Computed properties of Fr4CdP2 (R-3m)

The starting structure is a guess, made by putting other elements into another crystal's structure, with its cell estimated from like compounds, by learned potentials and a fit to DFT's volumes.

Method
r2SCAN: meta-GGA DFT (our DFT code), gave the structure
HSE06: hybrid DFT (our DFT code), relaxed for itself
PBEsol: plane-wave DFT (our DFT code), relaxed for itself
PET-MAD-S 1.6: machine-learned potential, relaxed for itself

Computing times, on virtual CPUs of a shared AMD EPYC server
Method | k-points | One run
r2SCAN (our DFT code) | 7×7×7 | 2.1 min on 1 CPU
r2SCAN (VASP) | 7×7×7 | not given
PBEsol (our DFT code) | 7×7×7 | 88 s on 1 CPU
TASK (VASP) | 7×7×7 | not given
r2SCAN+SOC (our DFT code) | 7×7×7 | 68 s on 4 CPUs
DD-RSH-CAM (VASP) | 4×4×4 | not given
HSE06 (our DFT code) | 7×7×7 | 67 s on 16 CPUs
PET-MAD-S 1.6 | n/a | under 1 s on 1 CPU
One run is the wall time to compute the 7-atom cell from scratch, at fixed geometry with those k-points, plus any analysis of its bands, orbitals and charges, which differs between methods. One run of DD-RSH-CAM (VASP) leaves out the run for its permittivity.

The formation energy's elemental references include orthorhombic P.

Properties
Property | Method and value
Band gap (eV) | r2SCAN gives 0.54, HSE06 gives 0.79, PBEsol gives 0.26
Formation energy (eV/atom) | r2SCAN gives −0.402, HSE06 gives −0.290, PBEsol gives −0.267, PET-MAD-S 1.6 gives −0.381
Volume per atom (Å³) | r2SCAN gives 47.87, HSE06 gives 48.11, PBEsol gives 45.05, PET-MAD-S 1.6 gives 45.77
Bulk modulus (GPa) | r2SCAN gives 13, PBEsol gives 14, PET-MAD-S 1.6 gives 17
Harmonic-mean electron mass (m_e) | r2SCAN gives 0.233, HSE06 gives 0.228
Harmonic-mean hole mass (m_e) | r2SCAN gives 1.10, HSE06 gives 1.07

In r2SCAN the gap is indirect; the valence edge is mainly P p. TASK in the program VASP disagrees on the band gap, giving 2.09 eV. The hybrid DD-RSH-CAM in the program VASP disagrees on the band gap, giving 1.25 eV.

Stability
At 0 K, PBEsol finds no imaginary vibration at the zone centre.

Structure
The crystal is trigonal, R-3m (No. 166, hexagonal axes), with a = 6.362 Å, c = 28.677 Å. Its sites are P 6c (0, 0, 0.0837); Cd 3a (0, 0, 0); Fr 6c (0, 0, 0.2088), 6c (0, 0, 0.3828).